Relaxed structures from a DFT study of B on Si's site at the 30° Shockley partial in Si (Fd-3m)

They can include metastable forms and reference structures, such as a clean host or a free molecule. Learned potentials proposed many of the starting structures, and made any amorphous part.

The defect in the dipole's cell (BSi575, charge -1), relaxed in r2SCAN:
576
Lattice="20.5541 -18.8822 0.9265 19.5229 18.8822 -0.7957 0 0 15.3992" pbc="T T T"
Si 11.992 9.035 -0.321
Si 27.571 9.818 -0.264
Si 16.501 5.891 -0.152
Si 25.389 6.666 -0.178
Si 25.365 9.015 -0.185
Si 14.23 9.822 -0.206
Si 14.25 12.193 -0.188
Si 16.553 3.534 -0.086
Si 23.234 3.528 -0.075
Si 23.177 5.88 -0.126
Si 18.727 6.668 -0.123
Si 18.706 9.026 -0.138
Si 20.931 9.806 -0.134
Si 20.937 12.163 -0.104
Si 23.158 12.947 -0.131
Si 16.495 12.96 -0.117
Si 23.19 15.304 -0.064
Si 21.025 2.74 -0.048
Si 16.548 15.32 -0.045
Si 18.792 16.109 -0.017
Si 12.381 -0.412 0.141
Si 18.92 -0.397 0.082
Si 14.553 0.389 0.068
Si 21.126 0.386 0.06
Si 25.773 -2.735 0.242
Si 12.423 -2.78 0.266
Si 28.094 -6.648 0.398
Si 10.289 -6.038 0.436
Si 10.284 -3.729 0.437
Si 30.333 -3.421 0.422
Si 30.327 -5.817 0.496
Si 8.05 -6.732 0.557
Si 5.876 -2.777 0.673
Si 32.6 -2.704 0.83
Si 5.947 -0.394 0.851
Si 3.782 0.408 0.944
Si 39.525 -0.404 1.063
Si 37.326 0.398 1.109
Si 4.061 2.764 1.164
Si 6.33 3.531 1.243
Si 32.82 -0.365 1.283
Si 6.376 5.897 1.318
Si 33.109 3.602 1.43
Si 33.131 5.94 1.478
Si 8.625 6.652 1.516
Si 30.899 2.866 1.633
Si 28.716 6.686 1.589
Si 28.695 9.031 1.623
Si 10.875 9.849 1.576
Si 9.184 -0.625 1.719
Si 10.95 2.695 1.68
Si 13.136 5.882 1.679
Si 26.514 5.886 1.731
Si 15.354 9.038 1.734
Si 24.257 9.796 1.75
Si 24.363 2.742 1.846
Si 13.174 3.518 1.761
Si 26.564 3.533 1.773
Si 19.846 5.881 1.81
Si 15.367 6.674 1.757
Si 22.064 6.662 1.8
Si 22.039 9.015 1.788
Si 17.588 9.814 1.783
Si 24.254 12.145 1.776
Si 17.601 12.175 1.812
Si 19.833 12.956 1.829
Si 28.834 -0.37 1.915
Si 24.511 0.389 1.918
Si 17.683 2.745 1.862
Si 19.902 3.526 1.867
Si 19.879 15.314 1.901
Si 22.107 16.107 1.884
Si 15.601 -0.4 2.042
Si 22.297 -0.397 1.967
Si 11.245 0.367 2.037
Si 17.807 0.392 2.004
Si 17.953 -16.117 2.095
Si 20.181 -15.322 2.079
Si 20.235 -12.964 2.15
Si 20.186 -3.533 2.111
Si 15.727 -2.755 2.128
Si 22.405 -2.75 2.113
Si 15.818 -12.161 2.204
Si 22.466 -12.179 2.167
Si 15.822 -9.812 2.229
Si 22.487 -9.818 2.196
Si 18.037 -9.027 2.192
Si 24.72 -9.037 2.242
Si 18.019 -6.673 2.179
Si 24.713 -6.674 2.22
Si 13.571 -5.91 2.242
Si 20.236 -5.888 2.168
Si 13.528 -3.555 2.192
Si 26.911 -3.519 2.212
Si 11.389 -9.073 2.346
Si 26.944 -5.883 2.296
Si 9.169 -2.886 2.329
Si 29.135 -2.694 2.288
Si 30.893 0.613 2.269
Si 29.201 -9.846 2.399
Si 11.376 -6.734 2.37
Si 31.449 -6.648 2.457
Si 6.944 -5.962 2.502
Si 6.96 -3.622 2.548
Si 33.698 -5.896 2.661
Si 33.74 -3.532 2.738
Si 7.252 0.364 2.699
Si 36.008 -2.769 2.819
Si 2.7 -0.405 2.859
Si 0.505 0.399 2.912
Si 36.28 -0.414 3.043
Si 34.116 0.384 3.14
Si 7.475 2.706 3.151
Si 34.192 2.764 3.31
Si 32.028 6.711 3.424
Si 9.747 3.435 3.536
Si 29.797 3.708 3.535
Si 9.752 5.828 3.476
Si 29.789 6.015 3.542
Si 11.991 9.036 3.53
Si 11.987 6.654 3.576
Si 27.59 9.792 3.58
Si 14.319 2.737 3.728
Si 27.657 2.766 3.708
Si 16.494 5.888 3.699
Si 23.19 5.878 3.72
Si 18.722 6.667 3.726
Si 25.403 6.666 3.667
Si 18.705 9.025 3.71
Si 25.373 9.017 3.662
Si 14.229 9.821 3.65
Si 20.931 9.808 3.715
Si 14.248 12.192 3.677
Si 20.942 12.166 3.743
Si 23.166 12.95 3.716
Si 16.491 12.96 3.742
Si 27.706 0.399 3.825
Si 21.036 2.741 3.799
Si 16.545 3.529 3.766
Si 23.246 3.523 3.771
Si 16.539 15.32 3.822
Si 23.211 15.308 3.78
Si 18.78 16.108 3.843
Si 18.97 -0.394 3.917
Si 25.533 -0.396 3.907
Si 14.441 0.386 3.949
Si 21.179 0.388 3.893
Si 21.267 -16.116 3.997
Si 16.877 -15.316 4.047
Si 23.512 -15.323 4.022
Si 19.062 -2.749 4.025
Si 12.227 -0.43 4.047
Si 16.914 -12.96 4.112
Si 23.573 -12.963 4.095
Si 19.134 -12.173 4.085
Si 19.145 -9.816 4.114
Si 21.369 -9.033 4.118
Si 21.353 -6.675 4.102
Si 16.905 -5.892 4.105
Si 23.579 -5.896 4.129
Si 16.853 -3.539 4.052
Si 23.532 -3.539 4.063
Si 12.416 -2.777 4.123
Si 25.752 -2.743 4.1
Si 25.816 -12.186 4.16
Si 12.509 -9.84 4.244
Si 25.844 -9.818 4.181
Si 14.714 -9.032 4.164
Si 14.695 -6.682 4.156
Si 28.094 -6.655 4.249
Si 28.084 -9.036 4.297
Si 10.246 -5.92 4.292
Si 30.332 -5.833 4.346
Si 10.225 -3.558 4.3
Si 30.343 -3.445 4.281
Si 8.05 -6.74 4.405
Si 5.916 -2.795 4.515
Si 6.123 -0.431 4.637
Si 32.626 -2.727 4.662
Si 3.912 0.39 4.746
Si 30.934 0.61 4.717
Si 32.982 -0.399 5.045
Si 39.476 -0.405 4.964
Si 37.28 0.396 5.035
Si 4.079 2.755 5.003
Si 6.343 3.519 5.077
Si 6.384 5.889 5.16
Si 33.13 3.608 5.259
Si 33.138 5.945 5.326
Si 30.93 2.859 5.376
Si 8.63 6.649 5.362
Si 10.874 9.848 5.428
Si 10.922 2.681 5.545
Si 13.127 5.872 5.532
Si 28.707 6.705 5.513
Si 28.692 9.044 5.508
Si 13.159 3.503 5.615
Si 26.552 3.541 5.637
Si 26.506 5.893 5.594
Si 15.361 6.665 5.609
Si 22.067 6.661 5.644
Si 15.353 9.03 5.586
Si 22.039 9.014 5.634
Si 17.588 9.808 5.633
Si 24.256 9.794 5.597
Si 24.25 12.142 5.628
Si 28.988 -0.355 5.688
Si 17.688 2.746 5.707
Si 24.353 2.743 5.709
Si 19.906 3.527 5.712
Si 19.849 5.882 5.656
Si 17.607 12.168 5.661
Si 19.838 12.953 5.677
Si 19.889 15.311 5.746
Si 22.118 16.107 5.726
Si 15.638 -0.4 5.845
Si 17.836 0.393 5.822
Si 24.462 0.39 5.836
Si 20.175 -15.32 5.938
Si 22.262 -0.4 5.856
Si 17.945 -16.116 5.959
Si 20.232 -12.962 6.005
Si 22.462 -12.174 6.021
Si 22.487 -9.814 6.047
Si 18.038 -9.026 6.044
Si 18.016 -6.673 6.033
Si 20.233 -5.89 6.021
Si 13.536 -3.558 6.041
Si 20.181 -3.535 5.964
Si 15.734 -2.755 5.969
Si 22.398 -2.753 5.97
Si 11.089 0.348 5.987
Si 15.824 -12.158 6.051
Si 15.823 -9.809 6.08
Si 24.72 -9.032 6.094
Si 24.717 -6.668 6.07
Si 13.577 -5.911 6.085
Si 26.951 -5.875 6.145
Si 26.921 -3.507 6.061
Si 29.157 -2.687 6.133
Si 29.201 -9.85 6.25
Si 11.39 -9.073 6.175
Si 11.38 -6.736 6.172
Si 31.443 -6.65 6.316
Si 9.143 -2.876 6.306
Si 6.939 -5.968 6.353
Si 6.943 -3.629 6.424
Si 33.687 -5.886 6.523
Si 33.718 -3.516 6.614
Si 35.983 -2.758 6.682
Si 2.767 -0.405 6.661
Si 0.571 0.398 6.729
Si 7.087 0.392 6.651
Si 9.139 -0.623 6.96
Si 36.121 -0.393 6.951
Si 7.446 2.724 7.021
Si 33.903 0.42 7.085
Si 34.147 2.781 7.177
Si 9.745 5.832 7.33
Si 32.031 6.709 7.276
Si 9.731 3.443 7.392
Si 29.869 3.514 7.404
Si 29.839 5.88 7.396
Si 11.984 6.653 7.427
Si 11.992 9.033 7.38
Si 27.572 9.814 7.437
Si 16.501 5.89 7.548
Si 25.388 6.668 7.522
Si 25.365 9.016 7.514
Si 14.23 9.82 7.499
Si 14.251 12.191 7.525
Si 27.883 0.42 7.649
Si 14.333 2.737 7.573
Si 27.668 2.762 7.558
Si 16.553 3.533 7.613
Si 23.232 3.528 7.626
Si 23.177 5.88 7.573
Si 18.728 6.668 7.575
Si 18.707 9.025 7.561
Si 20.932 9.805 7.565
Si 20.938 12.163 7.595
Si 23.159 12.947 7.568
Si 16.496 12.959 7.586
Si 23.191 15.304 7.635
Si 25.663 -0.392 7.738
Si 21.024 2.74 7.651
Si 16.549 15.319 7.663
Si 18.793 16.108 7.686
Si 21.284 -16.116 7.841
Si 12.381 -0.412 7.839
Si 18.923 -0.397 7.781
Si 14.554 0.389 7.766
Si 21.129 0.386 7.761
Si 16.852 -15.321 7.904
Si 23.525 -15.325 7.862
Si 23.579 -12.964 7.94
Si 19.127 -12.176 7.938
Si 16.844 -3.538 7.904
Si 23.539 -3.532 7.912
Si 19.053 -2.75 7.878
Si 16.905 -12.963 7.966
Si 25.822 -12.192 8.005
Si 19.145 -9.818 7.965
Si 25.845 -9.822 8.03
Si 14.707 -9.036 8.016
Si 21.369 -9.032 7.969
Si 14.684 -6.686 8.009
Si 21.358 -6.674 7.952
Si 16.895 -5.892 7.957
Si 23.584 -5.891 7.979
Si 12.423 -2.78 7.965
Si 25.765 -2.743 7.952
Si 12.494 -9.826 8.096
Si 28.083 -9.036 8.147
Si 28.089 -6.655 8.101
Si 10.289 -6.038 8.135
Si 10.284 -3.729 8.136
Si 30.326 -3.434 8.146
Si 30.322 -5.826 8.202
Si 8.05 -6.735 8.256
Si 5.877 -2.778 8.371
Si 32.589 -2.688 8.54
Si 5.948 -0.395 8.549
Si 3.783 0.408 8.643
Si 39.529 -0.405 8.775
Si 37.332 0.396 8.837
Si 4.061 2.763 8.863
Si 6.33 3.531 8.943
Si 32.762 -0.347 9.043
Si 6.376 5.896 9.018
Si 33.103 3.598 9.147
Si 33.129 5.937 9.184
Si 8.625 6.651 9.217
Si 28.711 6.697 9.318
Si 28.693 9.038 9.334
Si 10.876 9.847 9.276
Si 9.184 -0.626 9.416
Si 10.95 2.694 9.379
Si 30.908 2.823 9.388
Si 13.136 5.882 9.379
Si 26.509 5.893 9.435
Si 15.355 9.035 9.436
Si 24.256 9.796 9.45
Si 13.174 3.518 9.46
Si 26.554 3.542 9.486
Si 19.845 5.881 9.51
Si 15.368 6.672 9.457
Si 22.064 6.662 9.5
Si 22.039 9.015 9.487
Si 17.589 9.812 9.483
Si 24.254 12.145 9.475
Si 17.603 12.173 9.513
Si 19.835 12.954 9.529
Si 24.498 0.39 9.644
Si 17.683 2.745 9.562
Si 24.357 2.744 9.55
Si 19.902 3.526 9.566
Si 19.882 15.312 9.602
Si 22.109 16.106 9.584
Si 15.601 -0.4 9.741
Si 22.289 -0.398 9.677
Si 28.861 -0.359 9.671
Si 11.246 0.367 9.736
Si 17.807 0.391 9.703
Si 17.958 -16.117 9.8
Si 20.184 -15.322 9.78
Si 20.184 -3.534 9.812
Si 15.727 -2.755 9.828
Si 22.403 -2.751 9.818
Si 20.236 -12.964 9.852
Si 15.817 -12.163 9.907
Si 22.466 -12.179 9.868
Si 15.821 -9.813 9.931
Si 22.486 -9.819 9.896
Si 18.037 -9.027 9.893
Si 24.719 -9.038 9.943
Si 18.018 -6.674 9.879
Si 24.711 -6.675 9.921
Si 13.571 -5.909 9.943
Si 20.236 -5.889 9.869
Si 13.529 -3.555 9.892
Si 26.909 -3.521 9.918
Si 11.389 -9.071 10.05
Si 26.941 -5.884 9.999
Si 9.169 -2.886 10.027
Si 29.128 -2.693 10.004
Si 29.201 -9.847 10.101
Si 11.376 -6.732 10.071
Si 31.449 -6.652 10.161
Si 6.944 -5.962 10.2
Si 6.961 -3.622 10.246
Si 30.885 0.614 10.234
Si 33.692 -5.88 10.367
Si 7.253 0.364 10.398
Si 33.723 -3.509 10.453
Si 35.999 -2.767 10.521
Si 2.708 -0.406 10.561
Si 0.515 0.398 10.616
Si 36.254 -0.414 10.762
Si 34.083 0.378 10.884
Si 7.476 2.706 10.851
Si 34.2 2.759 11.016
Si 32.026 6.71 11.127
Si 9.747 3.434 11.235
Si 9.753 5.827 11.176
Si 11.992 9.035 11.23
Si 29.812 3.689 11.272
Si 29.795 5.998 11.257
Si 11.988 6.653 11.276
Si 14.229 9.823 11.349
Si 27.587 9.801 11.286
Si 14.319 2.737 11.427
Si 27.661 2.767 11.406
Si 16.495 5.886 11.399
Si 23.187 5.88 11.422
Si 18.723 6.666 11.426
Si 25.399 6.669 11.371
Si 18.706 9.024 11.41
Si 25.371 9.019 11.364
Si 20.931 9.807 11.415
Si 14.247 12.194 11.373
Si 20.943 12.165 11.442
Si 23.167 12.949 11.416
Si 16.491 12.96 11.44
Si 21.033 2.742 11.5
Si 16.546 3.527 11.466
Si 23.242 3.526 11.475
Si 16.539 15.32 11.518
Si 23.212 15.308 11.48
Si 18.781 16.107 11.541
Si 18.964 -0.395 11.618
Si 25.548 -0.391 11.621
Si 14.441 0.386 11.648
Si 21.17 0.389 11.598
Si 27.721 0.406 11.557
Si 21.27 -16.116 11.698
Si 16.879 -15.317 11.747
Si 23.513 -15.322 11.722
Si 19.06 -2.749 11.726
Si 12.227 -0.429 11.746
Si 16.915 -12.962 11.813
Si 23.574 -12.962 11.795
Si 19.133 -12.173 11.786
Si 19.146 -9.816 11.814
Si 21.369 -9.031 11.818
Si 21.355 -6.675 11.803
Si 16.904 -5.893 11.805
Si 23.581 -5.893 11.831
Si 16.852 -3.54 11.752
Si 23.535 -3.536 11.766
Si 12.416 -2.776 11.823
Si 25.755 -2.737 11.807
Si 25.816 -12.186 11.861
Si 12.509 -9.841 11.946
Si 25.844 -9.818 11.882
Si 14.712 -9.033 11.865
Si 14.694 -6.683 11.856
Si 28.094 -6.655 11.949
Si 28.083 -9.035 11.998
Si 10.245 -5.918 11.993
Si 30.329 -5.835 12.045
Si 10.225 -3.556 12
Si 30.346 -3.452 11.984
Si 8.047 -6.733 12.107
Si 5.917 -2.795 12.214
Si 6.127 -0.431 12.337
Si 32.596 -2.654 12.358
Si 3.918 0.39 12.446
B 30.929 0.628 12.415
Si 39.482 -0.407 12.662
Si 32.721 -0.271 12.71
Si 37.288 0.396 12.729
Si 4.08 2.755 12.703
Si 6.344 3.52 12.776
Si 33.084 3.567 12.947
Si 6.385 5.889 12.859
Si 30.94 2.611 12.998
Si 33.121 5.911 13.022
Si 8.63 6.649 13.062
Si 10.875 9.85 13.127
Si 10.922 2.681 13.245
Si 13.127 5.871 13.232
Si 28.705 6.71 13.21
Si 28.691 9.047 13.207
Si 29.215 -0.242 13.288
Si 13.159 3.503 13.315
Si 26.555 3.539 13.336
Si 26.506 5.891 13.293
Si 15.361 6.665 13.308
Si 22.065 6.662 13.345
Si 15.353 9.03 13.283
Si 22.038 9.015 13.335
Si 17.589 9.808 13.332
Si 24.255 9.794 13.299
Si 24.25 12.143 13.329
Si 17.688 2.746 13.408
Si 24.355 2.744 13.409
Si 19.904 3.527 13.413
Si 19.847 5.882 13.357
Si 17.607 12.168 13.359
Si 19.839 12.953 13.376
Si 19.889 15.311 13.444
Si 22.119 16.106 13.425
Si 15.635 -0.4 13.546
Si 17.832 0.393 13.523
Si 24.455 0.39 13.535
Si 20.177 -15.318 13.638
Si 22.257 -0.4 13.557
Si 17.949 -16.116 13.658
Si 20.235 -12.959 13.704
Si 15.808 -12.176 13.749
Si 22.465 -12.17 13.72
Si 22.492 -9.808 13.747
Si 18.032 -9.033 13.744
Si 18.013 -6.678 13.733
Si 20.231 -5.893 13.721
Si 13.535 -3.558 13.741
Si 20.179 -3.537 13.664
Si 15.733 -2.755 13.669
Si 22.396 -2.753 13.67
Si 11.089 0.348 13.687
Si 15.816 -9.823 13.779
Si 24.727 -9.021 13.794
Si 24.731 -6.653 13.77
Si 13.576 -5.911 13.785
Si 26.967 -5.848 13.842
Si 26.957 -3.469 13.758
Si 29.193 -2.602 13.811
Si 29.202 -9.849 13.949
Si 11.389 -9.072 13.874
Si 11.38 -6.735 13.872
Si 31.444 -6.649 14.012
Si 9.143 -2.875 14.006
Si 6.938 -5.964 14.055
Si 6.942 -3.626 14.125
Si 33.683 -5.871 14.21
Si 33.712 -3.495 14.284
Si 35.98 -2.756 14.373
Si 2.771 -0.406 14.359
Si 0.577 0.398 14.425
Si 7.088 0.393 14.352
Si 36.098 -0.389 14.618
Si 9.139 -0.622 14.662
Si 33.872 0.422 14.7
Si 7.446 2.724 14.721
Si 34.143 2.777 14.859
Si 29.894 3.47 15.004
Si 9.745 5.832 15.03
Si 32.028 6.703 14.966
Si 9.731 3.443 15.092
Si 29.847 5.847 15.065
Si 11.984 6.654 15.127
Si 27.934 0.409 15.249
Si 27.686 2.751 15.246
Si 14.333 2.737 15.274
Si 25.696 -0.386 15.407
Si 21.285 -16.115 15.54
Si 16.847 -15.322 15.599
Si 23.526 -15.323 15.562
Si 23.581 -12.963 15.639
Si 19.126 -12.176 15.636
Si 16.843 -3.539 15.604
Si 23.546 -3.529 15.609
Si 19.051 -2.751 15.578
Si 16.903 -12.965 15.662
Si 25.823 -12.19 15.704
Si 19.145 -9.818 15.663
Si 25.848 -9.819 15.728
Si 14.705 -9.04 15.714
Si 21.37 -9.03 15.668
Si 14.683 -6.689 15.708
Si 21.36 -6.672 15.651
Si 16.893 -5.894 15.656
Si 23.588 -5.887 15.677
Si 12.493 -9.832 15.793
Si 28.085 -9.031 15.844
